Relaxed structures from a DFT study of the reaction Si-O + H2O → Si-OH + H-O of one molecule with one Si-O bond in organosilicate glass (SiCOH) with one methyl group to each Si (modelled as Si22C22O33H66)

They can include metastable forms, forms that only their symmetry keeps from distorting, and reference structures, such as a clean host or a free molecule. Many lattices were held, and may come from another functional. Learned potentials proposed many of the starting structures, and made any amorphous part.

A cell of the film with the gas or its products, at a minimum along the reaction's path (22 C, 68 H, 34 O and 22 Si atoms), relaxed in r2SCAN+rVV10:
146
Lattice="11.7805 -0.0868 0.4694 -0.0951 12.0112 -0.5051 0.4679 -0.5009 11.1745" pbc="T T T"
O 1.037 5.789 0.108
Si 9.205 7.793 0.07
O 1.03 10.634 0.136
O 9.138 9.42 0.365
H 2.666 1.191 0.598
Si 2.591 10.805 0.578
C 10.974 0.534 0.689
H 11.512 1.486 0.718
Si 2.56 5.865 0.696
H 9.448 4.718 0.782
H 10.227 3.145 0.905
H 7.574 6.164 1.011
O 7.054 2.808 1.141
O 2.859 7.399 1.119
H 4.22 0.69 1.246
H 7.069 11.39 1.198
H 9.281 9.76 1.259
C 3.14 0.558 1.356
C 8.223 6.959 1.387
C 9.69 3.91 1.474
H 5.638 8.716 1.484
H 10.728 0.266 1.722
H 2.632 3.687 1.863
H 7.585 7.69 1.888
O 2.827 9.918 1.921
C 2.794 4.734 2.135
H 8.891 6.521 2.132
C 6.62 11.788 2.116
H 10.389 4.313 2.215
H 6.024 0.569 2.325
H 2.854 0.919 2.346
Si 8.184 3.182 2.271
Si 3.336 8.413 2.312
H 1.043 1.891 2.356
C 5.179 8.352 2.41
H 3.831 4.818 2.483
H 5.497 7.314 2.565
H 6.042 10.993 2.591
H 11.231 9.06 2.851
O 8.655 1.796 3.017
H 2.132 4.975 2.973
H 11.117 2.184 3.086
C 0.325 2.276 3.08
H 7.004 5.201 3.102
H 5.564 8.942 3.248
H 0.585 3.313 3.308
O 9.1 11.363 3.385
C 7.364 4.262 3.532
H 9.735 8.447 3.6
Si 8.022 0.471 3.708
C 10.644 9.034 3.777
H 3.512 11.573 3.825
H 1.515 7.934 3.933
C 2.608 7.916 3.938
H 6.504 3.737 3.961
H 4.462 1.088 4.07
H 2.929 6.903 4.202
O 11.561 11.664 4.324
H 8.038 4.503 4.363
Si 10.236 10.727 4.375
H 11.23 8.502 4.535
Si 0.216 1.313 4.634
H 2.955 8.579 4.738
C 4.134 0.38 4.837
H 4.224 5.017 4.919
H 7.417 8.762 5.035
O 7.44 0.857 5.182
H 5.026 -0.037 5.311
H 0.711 5.206 5.256
H 6.744 10.381 5.276
H 1.45 10.1 5.45
O 1.558 1.399 5.529
H 5.623 5.691 5.77
C 7.118 9.493 5.796
O 10.764 1.861 5.94
C 4.652 5.209 5.908
O 9.665 10.691 5.904
Si 3.057 1.169 6.1
O 6.207 2.902 6.317
C 1.099 5.159 6.281
H 7.67 6.586 6.338
H 1.711 4.255 6.37
H 3.994 5.907 6.432
H 1.74 6.033 6.428
H 6.285 9.062 6.358
O 3.589 2.639 6.546
C 1.088 10.112 6.483
Si 7.174 1.637 6.566
Si 4.843 3.629 6.835
H 0.828 9.092 6.78
Si 8.565 9.952 6.857
H 11.942 10.607 6.967
H 8.292 5.123 7.112
O 8.543 2.145 7.233
C 7.929 6.137 7.303
O 2.998 0.241 7.423
Si 10.15 2.313 7.366
O 6.43 0.639 7.614
O 10.426 3.9 7.583
O 9.233 8.663 7.565
Si 2.31 10.903 7.602
O 10.705 6.519 7.779
Si 11.471 5.088 7.928
H 7.017 6.062 7.899
H 5.573 7.767 7.852
O 3.548 9.894 7.942
O 8.151 10.993 8.04
Si 9.241 7.142 8.127
O 4.935 3.908 8.433
H 1.292 7.828 8.488
H 10.567 0.297 8.71
C 10.841 1.354 8.767
H 11.935 1.429 8.788
H 7.63 3.786 8.838
H 2.66 6.729 8.803
C 5.531 8.083 8.897
Si 6.96 -0.12 8.959
O 5.693 10.961 9.031
O 1.663 11.397 9.014
H 2.049 3.16 9.126
Si 4.672 9.695 9.105
C 1.826 7.274 9.263
H 6.555 8.131 9.284
H 2.876 1.612 9.37
O 11.929 4.917 9.49
H 5.005 7.301 9.457
H 10.467 1.75 9.715
C 2.743 2.616 9.776
O 9.048 7.155 9.751
O 11.476 9.661 9.771
Si 4.333 3.527 9.901
H 9.001 3.726 9.946
C 7.91 3.78 9.893
H 2.243 7.998 9.966
O 7.403 0.952 10.079
Si 0.701 6.096 10.113
Si 0.606 10.822 10.115
H 10.634 9.482 10.229
H 7.594 4.742 10.31
O 4.005 9.699 10.578
O 5.451 2.647 10.703
O 4.088 4.937 10.697
Si 7.063 2.397 10.762
H 2.254 2.532 10.754
H 10.507 0.184 11.319
O 11.2 6.745 11.271

A cell of the film after the reaction (22 C, 68 H, 34 O and 22 Si atoms), relaxed in r2SCAN+rVV10:
146
Lattice="11.7805 -0.0868 0.4694 -0.0951 12.0112 -0.5051 0.4679 -0.5009 11.1745" pbc="T T T"
O 1.105 10.635 0.042
O 1.018 5.821 0.142
H 9.558 9.82 0.066
O 10.577 7.119 0.176
H 10.217 0.982 0.516
H 0.032 1.672 0.503
H 9.621 4.45 0.464
O 8.931 9.218 0.513
Si 2.574 5.822 0.643
H 6.801 7.128 0.648
Si 2.616 10.854 0.632
H 7.807 5.682 0.697
H 2.766 1.256 0.808
C 11.179 0.693 0.942
O 7.076 2.962 0.922
C 7.795 6.75 0.907
O 3.009 7.329 1.058
H 7.322 11.129 1.168
H 10.524 3.328 1.476
C 9.71 4.058 1.48
C 2.953 0.589 1.659
H 2.596 3.608 1.736
H 5.729 8.748 1.83
O 2.815 9.831 1.873
C 6.756 11.656 1.945
H 6.171 0.345 1.955
H 11.003 0.371 1.974
H 3.983 0.767 1.982
C 2.777 4.641 2.048
H 7.941 6.898 1.981
Si 8.155 3.264 2.118
H 10.027 4.895 2.113
Si 3.323 8.338 2.308
H 3.808 4.685 2.42
H 2.291 0.867 2.483
H 6.162 10.913 2.481
H 0.548 2.559 2.653
C 5.137 8.364 2.666
O 8.613 1.835 2.775
H 11.315 9.207 2.817
H 2.099 4.861 2.877
H 5.492 7.352 2.897
H 6.855 5.167 3.026
C 7.245 4.221 3.414
H 9.746 8.663 3.409
O 9.186 11.576 3.394
Si 8.033 0.529 3.54
H 5.341 8.99 3.542
H 1.338 7.678 3.656
C 10.67 9.174 3.702
H 10.683 2.444 3.764
H 6.394 3.626 3.764
C 2.416 7.77 3.82
C 11.737 2.545 4.039
H 2.799 6.792 4.13
H 3.651 11.038 4.074
H 4.858 0.33 4.161
H 7.87 4.435 4.288
Si 10.305 10.864 4.323
H 11.888 3.545 4.457
H 11.168 8.58 4.475
H 2.579 8.453 4.659
O 11.742 -0.229 4.802
Si 0.419 1.352 4.803
H 4.282 4.88 4.782
O 7.344 1.022 4.939
C 4.369 -0.174 4.997
O 2.017 1.338 5.03
H 7.62 8.725 5.032
H 5.047 11.397 5.125
H 6.854 10.284 5.342
H 1.135 5.188 5.401
H 5.738 5.575 5.508
H 1.408 10.049 5.459
C 4.776 5.106 5.732
C 7.304 9.41 5.826
Si 3.305 0.977 5.947
H 8.245 6.558 5.918
O 9.746 10.818 5.865
O 4.007 2.391 6.309
H 4.159 5.83 6.269
Si 7.386 1.654 6.418
H 6.528 8.912 6.413
O 6.552 3.038 6.462
C 1.339 5.005 6.46
C 1.032 10.077 6.487
H 1.817 4.023 6.551
O 11.5 1.579 6.699
Si 5.031 3.573 6.726
H 2.054 5.766 6.789
H 0.813 9.05 6.795
Si 8.744 9.981 6.833
O 8.896 1.947 6.885
H 11.868 10.542 6.919
C 8.149 6.329 6.985
H 8.261 5.247 7.099
O 2.853 0.281 7.346
H 7.141 6.599 7.308
O 6.671 0.607 7.438
O 10.515 3.881 7.539
O 9.583 8.767 7.527
Si 10.33 2.261 7.578
O 10.9 6.499 7.637
Si 2.201 10.966 7.59
Si 11.583 5.043 7.929
H 5.315 7.759 7.9
Si 9.457 7.19 7.955
O 3.434 10.006 8.045
O 8.277 10.958 8.057
O 4.841 3.907 8.302
H 7.641 3.658 8.522
H 1.131 7.874 8.566
Si 7.065 -0.123 8.838
O 5.741 10.977 8.803
H 2.546 6.868 8.938
C 5.391 8.128 8.927
O 1.448 11.508 8.935
H 1.942 3.202 9.116
Si 4.656 9.808 9.105
H 2.769 1.637 9.169
H 6.449 8.129 9.218
H 10.871 9.859 9.239
H 10.285 0.518 9.277
C 10.531 1.584 9.27
C 1.662 7.356 9.367
O 11.899 4.911 9.527
O 9.167 7.107 9.543
H 11.584 1.694 9.551
C 7.76 3.83 9.594
H 4.873 7.412 9.574
C 2.673 2.6 9.667
Si 4.268 3.498 9.77
H 8.824 3.988 9.79
H 7.238 4.766 9.82
O 7.415 0.981 9.956
H 9.925 2.073 10.033
H 2.004 8.105 10.084
O 11.287 9.758 10.107
Si 0.599 6.093 10.185
Si 0.597 10.949 10.201
O 5.396 2.6 10.54
Si 7.022 2.446 10.568
O 4.034 4.892 10.59
O 4.144 9.994 10.629
H 2.251 2.433 10.665
Si 9.526 7.192 11.139

A cell of the film after the gas was taken out (22 C, 66 H, 33 O and 22 Si atoms), relaxed in r2SCAN+rVV10:
143
Lattice="11.7805 -0.0868 0.4694 -0.0951 12.0112 -0.5051 0.4679 -0.5009 11.1745" pbc="T T T"
O 1.104 5.545 0.03
O 0.882 10.747 0.294
C 10.486 0.197 0.549
H 10.927 1.198 0.564
Si 2.571 5.657 0.741
H 7.943 9.319 0.737
Si 2.465 10.803 0.679
H 5.5 8.942 0.895
H 2.853 1.225 0.981
O 2.82 7.213 1.109
C 8.825 8.784 1.104
H 7.286 11.689 1.105
O 7.244 2.715 1.223
H 10.259 3.598 1.166
H 9.333 5.099 1.259
H 10.127 -0.026 1.56
H 8.471 7.9 1.644
H 4.237 0.436 1.716
C 3.143 0.457 1.703
H 5.684 7.364 1.667
C 9.631 4.209 1.824
C 5.287 8.377 1.809
H 9.337 9.439 1.811
O 2.736 9.735 1.873
H 2.555 3.543 2.037
H 0.802 1.512 2.107
Si 3.466 8.298 2.149
C 2.714 4.604 2.248
H 6.107 0.574 2.428
H 6.369 10.92 2.422
Si 8.154 3.291 2.453
C 6.908 -0.154 2.583
H 3.735 4.702 2.638
H 5.843 8.837 2.632
H 2.797 0.752 2.696
H 10.263 4.548 2.653
C 0.172 2.04 2.824
H 0.439 3.101 2.809
H 10.914 1.868 2.969
H 2.022 4.903 3.042
H 6.773 5.266 2.979
H 11.293 9.047 3.107
O 8.648 1.982 3.311
C 7.08 4.362 3.519
O 9.274 11.527 3.46
Si 8.105 0.529 3.794
H 6.177 3.822 3.821
C 3.114 7.813 3.899
H 9.813 8.464 3.893
C 10.706 9.08 4.032
H 2.039 7.687 4.068
H 3.609 6.872 4.157
H 3.448 11.193 4.184
H 7.596 4.669 4.435
H 4.696 0.512 4.52
Si 0.296 1.359 4.52
Si 10.311 10.816 4.503
O 11.691 11.674 4.519
H 3.475 8.576 4.598
H 11.303 8.623 4.828
H 7.517 8.88 4.907
H 4.099 4.856 5.117
H 0.55 4.978 5.059
C 4.095 -0.048 5.242
O 7.369 0.707 5.238
O 1.771 1.596 5.152
H 1.408 9.867 5.382
H 6.647 10.343 5.389
H 4.683 11.469 5.434
C 7.166 9.459 5.771
O 10.949 2.002 5.896
C 1.052 5.002 6.034
H 5.469 5.571 5.987
H 1.71 5.876 6.046
O 9.627 10.885 5.99
H 1.666 4.1 6.116
C 4.528 5.025 6.109
Si 2.923 1.04 6.155
H 6.442 8.841 6.31
O 6.215 2.806 6.355
H 7.726 6.553 6.373
C 1.167 9.609 6.418
Si 7.209 1.558 6.596
H 1.45 8.566 6.581
H 3.837 5.656 6.673
O 3.635 2.366 6.764
Si 8.593 9.954 6.839
Si 4.84 3.43 6.97
H 11.861 9.592 7.005
O 8.624 2.095 7.12
Si 10.218 2.318 7.306
H 8.282 5.14 7.279
O 9.428 8.663 7.337
O 2.236 0.225 7.384
C 8 6.193 7.371
O 10.401 3.905 7.6
Si 2.004 10.769 7.575
O 6.532 0.605 7.725
O 10.841 6.496 7.68
Si 11.547 5.031 7.81
H 5.193 7.856 7.858
H 7.115 6.253 8.009
Si 9.409 7.192 8.026
O 3.499 10.23 7.95
O 8.1 10.792 8.15
H 10.745 0.25 8.515
H 1.503 7.708 8.507
O 5.016 3.687 8.563
C 10.877 1.322 8.695
H 11.945 1.506 8.85
O 0.359 4.924 8.851
H 2.876 6.638 8.867
C 5.392 8.257 8.856
O 1.156 10.974 8.943
H 7.773 3.779 8.965
H 6.476 8.352 8.979
Si 7.028 -0.167 9.069
Si 4.56 9.884 9.134
O 5.669 11.077 9.197
H 2.194 2.77 9.256
C 2.011 7.153 9.301
H 3.104 1.287 9.565
H 10.35 1.575 9.62
O 9.328 7.389 9.639
H 5.043 7.514 9.582
C 2.906 2.295 9.939
Si 4.452 3.291 10.04
C 8.047 3.734 10.021
Si 0.849 5.931 10.043
H 2.381 7.871 10.037
O 7.623 0.88 10.144
H 9.139 3.698 10.083
O 11.285 9.056 10.348
H 7.718 4.673 10.485
O 3.8 9.841 10.558
Si 12.079 10.43 10.713
O 5.618 2.466 10.821
O 4.174 4.692 10.834
Si 10.343 7.822 10.844
H 2.407 2.214 10.911
Si 7.241 2.306 10.855
H 10.094 -0.291 11.046
O 11.327 6.565 11.177
